Relaxed crystal structures

MoSCl3 (C2/c), relaxed in r2SCAN+U+rVV10:
{"group": "C2/c", "cell": {"a": 16.476, "b": 6.356, "c": 12.327, "beta": 132.03}, "sites": [["Mo", "8f", 0.0362, 0.101, 0.393], ["S", "8f", 0.0775, 0.3745, 0.2926], ["Cl", "8f", 0.0589, 0.2226, 0.0242], ["Cl", "8f", 0.1275, 0.098, 0.8308], ["Cl", "8f", 0.1976, 0.2201, 0.6213]]}

MoCl4 (P-1), relaxed in r2SCAN+U+rVV10:
{"group": "P-1", "cell": {"a": 5.728, "b": 6.91, "c": 7.01, "alpha": 62.38, "beta": 87.77, "gamma": 89.06}, "sites": [["Mo", "2i", 0.0004, 0.2528, 0.2475], ["Cl", "2i", 0.2206, 0.0888, 0.5842], ["Cl", "2i", 0.2254, 0.5909, 0.0862], ["Cl", "2i", 0.2607, 0.1, 0.0961], ["Cl", "2i", 0.2611, 0.5975, 0.599]]}

AlMoSCl4 (P4/n), relaxed in r2SCAN+U+rVV10:
{"group": "P4/n", "origin": 2, "cell": {"a": 8.086, "c": 4.765}, "sites": [["Mo", "2c", 0.25, 0.25, 0.2771], ["S", "2c", 0.25, 0.25, 0.7738], ["Al", "2b", 0.25, 0.75, 0.5], ["Cl", "8g", 0.5514, 0.3461, 0.2439]]}

AlMoSCl4 (C2/c), relaxed in r2SCAN+U+rVV10:
{"group": "C2/c", "cell": {"a": 6.216, "b": 11.804, "c": 8.843, "beta": 107.92}, "sites": [["Mo", "4b", 0, 0.5, 0], ["S", "4e", 0, 0.5893, 0.25], ["Al", "4e", 0, 0.2142, 0.25], ["Cl", "8f", 0.1333, 0.1078, 0.4602], ["Cl", "8f", 0.204, 0.3296, 0.1539]]}

Rb2MoSCl4 (C2/m), relaxed in r2SCAN+U+rVV10:
{"group": "C2/m", "cell": {"a": 16.239, "b": 7.013, "c": 8.709, "beta": 117.41}, "sites": [["Mo", "4i", 0.3084, 0, 0.1975], ["S", "4e", 0.25, 0.25, 0], ["Cl", "4i", 0.1615, 0, 0.2246], ["Cl", "4i", 0.4504, 0, 0.1622], ["Cl", "8j", 0.372, 0.2373, 0.4328], ["Rb", "4i", 0.0391, 0, 0.7722], ["Rb", "4i", 0.3212, 0, 0.7102]]}

RbBaMoSCl4 (C2/m), relaxed in r2SCAN+U+rVV10:
{"group": "C2/m", "cell": {"a": 15.677, "b": 6.939, "c": 8.84, "beta": 117.67}, "sites": [["Mo", "4i", 0.3078, 0, 0.213], ["S", "4e", 0.25, 0.25, 0], ["Cl", "4i", 0.1377, 0, 0.1968], ["Cl", "4i", 0.4585, 0, 0.1876], ["Cl", "8j", 0.3724, 0.2517, 0.4456], ["Ba", "4i", 0.0611, 0, 0.7838], ["Rb", "4i", 0.3263, 0, 0.742]]}

Na2MoCl4 (P4/mmm), relaxed in r2SCAN+U+rVV10:
{"group": "P4/mmm", "cell": {"a": 6.919, "c": 3.536}, "sites": [["Mo", "1a", 0, 0, 0], ["Na", "2e", 0, 0.5, 0.5], ["Cl", "4j", 0.2504, 0.2504, 0]]}

Na2MoCl4 (P4/mcc), relaxed in r2SCAN+U+rVV10:
{"group": "P4/mcc", "cell": {"a": 7.038, "c": 7.155}, "sites": [["Mo", "2b", 0, 0, 0], ["Na", "4f", 0, 0.5, 0.25], ["Cl", "8m", 0.2861, 0.2027, 0]]}

Li2MoCl4 (P4/mcc), relaxed in r2SCAN+U+rVV10:
{"group": "P4/mcc", "cell": {"a": 7.021, "c": 6.464}, "sites": [["Mo", "2b", 0, 0, 0], ["Li", "4f", 0, 0.5, 0.25], ["Cl", "8m", 0.3121, 0.1656, 0]]}

Ag2MoCl4 (P4/mcc), relaxed in r2SCAN+U+rVV10:
{"group": "P4/mcc", "cell": {"a": 7.003, "c": 6.899}, "sites": [["Mo", "2b", 0, 0, 0], ["Ag", "4f", 0, 0.5, 0.25], ["Cl", "8m", 0.2942, 0.1964, 0]]}

Ca2MoCl6 (Imma), relaxed in r2SCAN+U:
{"group": "Imma", "cell": {"a": 6.736, "b": 6.817, "c": 20.552}, "sites": [["Mo", "4a", 0, 0, 0], ["Ca", "4e", 0, 0.25, 0.1719], ["Ca", "4e", 0, 0.25, 0.6667], ["Cl", "16j", 0.2476, 0.0055, 0.0885], ["Cl", "8g", 0.25, -0.0018, 0.25]]}

Ca2MoCl6 (Pmma), relaxed in r2SCAN+U+rVV10:
{"group": "Pmma", "cell": {"a": 6.757, "b": 6.698, "c": 10.224}, "sites": [["Mo", "2a", 0, 0, 0], ["Ca", "2e", 0.25, 0, 0.3441], ["Ca", "2f", 0.25, 0.5, 0.6668], ["Cl", "8l", 0.0053, 0.2487, 0.1771], ["Cl", "4h", 0, 0.2531, 0.5]]}

Ca2MoCl6 (Pmm2), relaxed in r2SCAN+rVV10:
{"group": "Pmm2", "cell": {"a": 6.671, "b": 6.728, "c": 10.036}, "sites": [["Ca", "1a", 0, 0, 0], ["Ca", "1b", 0, 0.5, 0.3215], ["Ca", "1c", 0.5, 0, 0.3242], ["Ca", "1d", 0.5, 0.5, 0.9879], ["Mo", "2g", 0, 0.1596, 0.6582], ["Cl", "4i", 0.2461, 0.2401, 0.8298], ["Cl", "4i", 0.2462, 0.2482, 0.4892], ["Cl", "4i", 0.253, 0.252, 0.1595]]}
